Relaxed point defects in Ti3MoC3 (Cmcm)

Each is one defect in a periodic cell, named by the atoms that it adds and removes. Nearby atoms may have rearranged, and its site needn't be the most stable one. Unless it was free, the lattice is the bulk crystal's, which may come from another functional.

One interstitial Li atom (C30LiMo10Ti30), relaxed in r2SCAN with the lattice free:
71
Lattice="8.6614 0 0 21.6536 4.2554 -8.673 -21.6536 4.2158 12.9902" pbc="T T T"
C 15.18 3.159 -5.452
C 19.51 3.159 -5.452
Ti 21.675 3.214 -5.464
Mo 17.345 3.324 -5.46
Ti 19.603 5.287 -5.456
Ti 23.748 5.287 -5.456
Ti 10.956 3.142 -3.283
C 13.014 3.101 -3.283
Ti 15.072 3.142 -3.283
Mo 17.345 5.105 -3.281
Ti 13.014 5.234 -3.283
C 15.18 5.273 -3.287
C 19.509 5.273 -3.287
Ti 6.59 1.089 -1.103
Ti 10.776 1.089 -1.103
C 8.683 1.21 -1.117
C 6.515 3.171 -1.112
C 10.851 3.171 -1.112
Ti 13.014 3.207 -1.119
Mo 8.683 3.342 -1.13
Ti 10.951 5.302 -1.113
C 13.014 5.332 -1.119
Ti 15.077 5.302 -1.113
C 4.353 3.085 1.049
Ti 4.353 5.197 1.049
Ti 6.629 7.376 1.047
C 8.683 7.368 1.035
Ti 10.738 7.376 1.047
Mo 4.353 0.881 1.068
Ti 0.022 1.034 1.07
C 2.197 1.024 1.05
C 6.508 1.024 1.05
Ti 2.288 3.124 1.051
Ti 6.417 3.124 1.051
Mo 8.683 5.102 1.071
C 6.518 5.267 1.055
C 10.849 5.267 1.055
Mo 0.022 3.2 3.138
Ti 8.683 7.715 3.136
C 0.022 1.057 3.22
C -2.138 3.142 3.227
C 2.182 3.142 3.227
Ti 4.353 3.144 3.214
Ti 2.34 5.262 3.196
C 4.353 5.318 3.213
Ti 6.365 5.262 3.196
C 2.163 7.388 3.218
C 6.542 7.388 3.218
Mo 4.353 7.561 3.187
Li 0.022 5.734 3.755
C 0.022 7.317 5.349
Ti -6.367 3.103 5.388
C -4.309 3.072 5.385
Ti -2.251 3.103 5.388
Ti -4.309 5.199 5.389
C -2.114 5.227 5.383
C 2.158 5.227 5.383
Ti -2.012 7.342 5.36
Ti 2.055 7.342 5.36
Mo 0.022 4.914 5.757
C -4.309 5.32 7.537
C -10.826 3.129 7.577
C -6.453 3.129 7.577
Ti -4.309 3.183 7.559
Mo -8.64 3.281 7.604
Ti -6.362 5.282 7.565
Ti -2.256 5.282 7.565
Ti -12.97 5.275 9.687
C -10.797 5.269 9.712
C -6.482 5.269 9.712
Mo -8.64 5.107 9.768
